Relaxed structures: Fm-3m MnS(100) on P-1 HfZrO4(001) [baddeleyite (001)]

2 cells of MnS(100) on 2 of HfZrO4(001), with [01-1] along [1-10]; the film is strained by +0.9% and −0.5% in the plane and +0.1% along its normal. The learned potential PET-MAD placed the film on the substrate, for up to three pairs of terminations. DFT then relaxed up to 6 Å on each side of the interface, with the rest of the substrate held and the rest of the film rigid, and the same atoms of each slab alone.

The interface (16 Hf, 28 Mn, 64 O, 28 S and 16 Zr atoms), relaxed in r2SCAN+rVV10:
152
Lattice="-5.1058 5.1936 0 -5.1307 -5.1936 0 0 0 51.2" pbc="T T F"
O -7.438 -1.474 6.704
O -2.32 -1.474 6.704
O -5.143 -4.119 7.046
O -5.13 1.075 7.046
Zr -8.68 -0.184 7.6
Zr -3.561 -0.184 7.6
Hf -6.309 -2.714 7.881
Hf -6.297 2.479 7.881
O -4.774 -1.516 8.362
O -4.761 3.677 8.362
O -7.875 1.356 8.769
O -2.757 1.356 8.769
O -7.499 -1.195 9.274
O -2.381 -1.195 9.274
O -5.559 -3.468 9.81
O -5.547 1.725 9.81
Hf -3.865 -2.338 10.185
Hf -3.852 2.856 10.185
Zr -6.73 0.26 10.566
Zr -1.612 0.26 10.566
O -5.064 -0.885 10.93
O -5.051 4.308 10.93
O -8.319 1.36 11.526
O -3.2 1.36 11.526
O -7.856 -1.332 11.836
O -2.737 -1.332 11.836
O -6.02 0.894 12.522
O -0.902 0.894 12.522
Zr -9.411 -0.194 12.797
Zr -4.292 -0.194 12.797
Hf -7.201 -2.783 13.225
Hf -7.189 2.41 13.225
O -5.474 -1.713 13.502
O -5.461 3.48 13.502
O -8.753 1.296 14.205
O -3.635 1.296 14.205
O -8.27 -1.251 14.421
O -3.152 -1.251 14.421
O -6.444 -3.435 15.125
O -6.431 1.758 15.125
Hf -4.716 -2.366 15.402
Hf -4.704 2.828 15.402
Zr -7.612 0.239 15.83
Zr -2.494 0.239 15.83
O -5.885 -0.85 16.105
O -5.872 4.344 16.105
O -4.086 -3.826 16.817
O -4.074 1.368 16.817
O -8.694 -1.334 17.033
O -3.575 -1.334 17.033
O -6.883 0.883 17.745
O -1.764 0.883 17.745
Zr -5.155 -0.206 18.021
Zr -5.142 4.988 18.021
Hf -2.945 -2.794 18.449
Hf -2.933 2.399 18.449
O -6.336 -1.725 18.726
O -6.324 3.469 18.726
O -4.51 -3.909 19.429
O -4.497 1.284 19.429
O -4.014 -1.262 19.645
O -4.002 3.932 19.645
O -7.294 1.747 20.349
O -2.175 1.747 20.349
Hf -5.579 -2.377 20.626
Hf -5.566 2.817 20.626
Zr -8.475 0.228 21.054
Zr -3.357 0.228 21.054
O -6.747 -0.861 21.329
O -1.629 -0.861 21.329
O -4.93 -3.832 22.022
O -4.918 1.362 22.022
O -4.445 -1.331 22.316
O -4.432 3.863 22.316
O -7.707 0.916 22.921
O -2.589 0.917 22.921
Zr -6.029 -0.215 23.276
Zr -0.91 -0.215 23.276
Hf -3.804 -2.831 23.673
Hf -3.792 2.363 23.673
O -7.221 -1.689 24.022
O -2.103 -1.689 24.022
O -5.306 -3.957 24.59
O -5.293 1.236 24.59
O -4.871 -1.302 25.05
O -4.859 3.892 25.05
O -8.007 1.556 25.48
O -2.889 1.556 25.48
Hf -6.487 -2.427 25.913
Hf -6.474 2.767 25.913
Zr -9.223 0.205 26.303
Zr -4.105 0.205 26.303
O -7.525 -0.932 26.772
O -2.407 -0.932 26.772
O -5.241 -3.496 27.07
O -5.229 1.697 27.07
S -4.919 -0.808 28.783
S -4.907 4.386 28.783
Mn -7.443 -0.896 28.899
Mn -2.325 -0.896 28.899
S -7.607 1.728 28.918
S -2.489 1.728 28.918
Mn -5.023 -3.358 29.076
Mn -5.01 1.836 29.076
Mn -7.58 1.788 31.44
Mn -2.462 1.788 31.44
S -5.028 -3.382 31.532
S -7.539 -0.809 31.471
Mn -4.98 -0.766 31.481
S -2.421 -0.809 31.471
S -5.016 1.812 31.532
Mn -4.967 4.428 31.481
Mn -5.012 -3.389 34.062
Mn -7.565 -0.792 34.062
S -5.006 -0.792 34.062
Mn -2.447 -0.792 34.062
S -7.559 1.804 34.062
Mn -5 1.804 34.062
S -2.441 1.804 34.062
S -4.994 4.401 34.062
S -5.023 -3.378 36.637
S -7.576 -0.781 36.637
Mn -5.017 -0.781 36.637
S -2.458 -0.781 36.637
Mn -7.57 1.815 36.637
S -5.011 1.815 36.637
Mn -2.451 1.815 36.637
Mn -5.004 4.412 36.637
Mn -5.034 -3.367 39.212
Mn -7.587 -0.77 39.212
S -5.028 -0.77 39.212
Mn -2.469 -0.77 39.212
S -7.581 1.827 39.212
Mn -5.022 1.826 39.212
S -2.462 1.827 39.212
S -5.015 4.423 39.212
S -5.033 -3.366 41.784
S -7.585 -0.769 41.783
S -2.467 -0.769 41.784
S -5.02 1.828 41.783
Mn -5.026 -0.77 41.865
Mn -7.579 1.826 41.864
Mn -2.461 1.826 41.865
Mn -5.014 4.423 41.864
Mn -5.032 -3.368 44.297
Mn -7.585 -0.77 44.296
Mn -2.467 -0.771 44.297
Mn -5.02 1.827 44.296
S -5.027 -0.768 44.481
S -7.58 1.829 44.482
S -2.461 1.829 44.481
S -5.015 4.425 44.482

The strained slab of Fm-3m MnS(100) alone (28 Mn and 28 S atoms), relaxed in r2SCAN+rVV10:
56
Lattice="-5.1058 5.1936 0 -5.1307 -5.1936 0 0 0 28.8" pbc="T T F"
S -4.97 -0.812 6.585
S -7.523 1.784 6.585
S -2.405 1.785 6.585
S -4.957 4.381 6.585
Mn -4.958 -3.431 6.789
Mn -7.511 -0.835 6.789
Mn -2.393 -0.835 6.789
Mn -4.946 1.762 6.789
Mn -5.001 -0.785 9.169
Mn -7.554 1.812 9.169
Mn -2.436 1.812 9.169
Mn -4.989 4.409 9.169
S -4.999 -3.392 9.265
S -7.552 -0.795 9.265
S -2.433 -0.795 9.265
S -4.986 1.802 9.265
Mn -4.985 -3.402 11.825
Mn -7.538 -0.805 11.825
S -4.979 -0.805 11.825
Mn -2.42 -0.805 11.825
S -7.532 1.792 11.825
Mn -4.973 1.792 11.825
S -2.414 1.792 11.825
S -4.967 4.388 11.825
S -4.996 -3.391 14.4
S -7.549 -0.794 14.4
Mn -4.99 -0.794 14.4
S -2.431 -0.794 14.4
Mn -7.543 1.803 14.4
S -4.984 1.803 14.4
Mn -2.425 1.803 14.4
Mn -4.978 4.4 14.4
Mn -5.007 -3.38 16.975
Mn -7.56 -0.783 16.975
S -5.001 -0.783 16.975
Mn -2.442 -0.783 16.975
S -7.554 1.814 16.975
Mn -4.995 1.814 16.975
S -2.436 1.814 16.975
S -4.989 4.411 16.975
S -5.006 -3.378 19.546
S -7.558 -0.781 19.545
S -2.44 -0.781 19.546
S -4.993 1.815 19.545
Mn -4.999 -0.783 19.627
Mn -7.552 1.813 19.627
Mn -2.434 1.814 19.627
Mn -4.987 4.41 19.627
Mn -5.005 -3.38 22.059
Mn -7.558 -0.783 22.058
Mn -2.44 -0.784 22.059
Mn -4.993 1.814 22.058
S -5 -0.781 22.243
S -7.553 1.816 22.244
S -2.434 1.816 22.243
S -4.988 4.413 22.244

The interface (16 Hf, 28 Mn, 64 O, 28 S and 16 Zr atoms), relaxed in r2SCAN+rVV10:
152
Lattice="-5.1058 5.1936 0 -5.1307 -5.1936 0 0 0 51.2" pbc="T T F"
O -7.01 -1.061 6.713
O -1.892 -1.061 6.713
O -4.662 -3.581 7.033
O -4.649 1.612 7.033
Hf -3.125 -2.327 7.637
Hf -3.113 2.866 7.637
Zr -5.858 0.219 7.841
Zr -0.74 0.219 7.841
O -4.362 -1.016 8.377
O -4.349 4.178 8.377
O -7.433 1.336 8.773
O -2.315 1.336 8.773
O -7.093 -1.351 9.295
O -1.974 -1.351 9.295
O -5.138 -4.221 9.812
O -5.126 0.973 9.812
Zr -8.574 -0.189 10.206
Zr -3.456 -0.189 10.206
Hf -6.318 -2.779 10.589
Hf -6.305 2.415 10.589
O -4.654 -1.647 10.953
O -4.642 3.546 10.953
O -7.881 1.329 11.539
O -2.763 1.329 11.539
O -7.433 -1.22 11.856
O -2.314 -1.22 11.856
O -5.581 -3.424 12.527
O -5.569 1.769 12.527
Hf -3.854 -2.354 12.805
Hf -3.841 2.839 12.805
Zr -6.75 0.25 13.232
Zr -1.632 0.25 13.232
O -5.022 -0.838 13.508
O -5.01 4.355 13.508
O -8.329 1.379 14.22
O -3.211 1.379 14.22
O -7.831 -1.323 14.436
O -2.713 -1.323 14.436
O -6.02 0.894 15.148
O -0.902 0.894 15.148
Zr -9.411 -0.194 15.423
Zr -4.292 -0.194 15.423
Hf -7.201 -2.783 15.851
Hf -7.189 2.41 15.851
O -5.474 -1.713 16.128
O -5.461 3.48 16.128
O -8.753 1.296 16.832
O -3.635 1.296 16.832
O -8.27 -1.251 17.048
O -3.152 -1.251 17.048
O -6.444 -3.435 17.751
O -6.431 1.758 17.751
Hf -4.716 -2.366 18.028
Hf -4.704 2.828 18.028
Zr -7.612 0.239 18.456
Zr -2.494 0.239 18.456
O -5.885 -0.85 18.732
O -5.872 4.344 18.732
O -4.086 -3.826 19.444
O -4.074 1.368 19.444
O -8.694 -1.334 19.66
O -3.575 -1.334 19.66
O -6.883 0.883 20.372
O -1.764 0.883 20.372
Zr -5.155 -0.206 20.647
Zr -5.142 4.988 20.647
Hf -2.945 -2.794 21.075
Hf -2.933 2.399 21.075
O -6.336 -1.725 21.352
O -6.324 3.469 21.352
O -4.493 -3.923 22.037
O -4.48 1.27 22.037
O -4.02 -1.277 22.33
O -4.007 3.916 22.33
O -7.258 1.699 22.932
O -2.14 1.699 22.932
Hf -5.596 -2.379 23.279
Hf -5.584 2.814 23.279
Zr -8.465 0.241 23.68
Zr -3.346 0.241 23.68
O -6.77 -0.92 24.046
O -1.652 -0.92 24.046
O -4.863 -3.804 24.608
O -4.85 1.39 24.608
O -4.435 -1.308 25.065
O -4.423 3.885 25.064
O -7.565 1.044 25.495
O -2.447 1.044 25.495
Zr -6.058 -0.191 25.977
Zr -0.939 -0.191 25.976
Hf -3.694 -2.812 26.277
Hf -3.681 2.381 26.277
O -7.116 -1.725 26.782
O -1.997 -1.726 26.782
O -4.762 -4.314 27.077
O -4.75 0.88 27.077
S -4.473 -1.853 28.759
S -4.46 3.34 28.76
Mn -7.008 -1.862 28.885
Mn -1.889 -1.862 28.885
S -7.116 0.758 28.917
S -1.998 0.758 28.917
Mn -4.521 -4.506 29.063
Mn -4.508 0.687 29.063
Mn -7.093 0.743 31.437
Mn -1.975 0.743 31.437
S -4.543 -4.462 31.526
S -7.063 -1.853 31.463
Mn -4.502 -1.865 31.47
S -1.945 -1.853 31.463
S -4.53 0.731 31.526
Mn -4.489 3.329 31.47
Mn -4.531 -4.452 34.055
Mn -7.084 -1.855 34.055
S -4.524 -1.855 34.055
Mn -1.965 -1.855 34.055
S -7.077 0.742 34.055
Mn -4.518 0.742 34.055
S -1.959 0.742 34.055
S -4.512 3.338 34.055
S -4.542 -4.441 36.63
S -7.095 -1.844 36.63
Mn -4.535 -1.844 36.63
S -1.976 -1.844 36.63
Mn -7.088 0.753 36.63
S -4.529 0.753 36.63
Mn -1.97 0.753 36.63
Mn -4.523 3.349 36.63
Mn -4.553 -4.43 39.205
Mn -7.106 -1.833 39.205
S -4.546 -1.833 39.205
Mn -1.987 -1.833 39.205
S -7.099 0.764 39.205
Mn -4.54 0.764 39.205
S -1.981 0.764 39.205
S -4.534 3.361 39.205
S -4.551 -4.428 41.776
S -7.104 -1.831 41.777
S -1.986 -1.831 41.776
S -4.539 0.765 41.777
Mn -4.545 -1.833 41.857
Mn -7.097 0.764 41.858
Mn -1.979 0.763 41.857
Mn -4.532 3.36 41.858
Mn -4.551 -4.43 44.289
Mn -7.104 -1.834 44.29
Mn -1.985 -1.833 44.289
Mn -4.538 0.763 44.29
S -4.546 -1.831 44.475
S -7.098 0.766 44.474
S -1.98 0.766 44.475
S -4.533 3.363 44.474
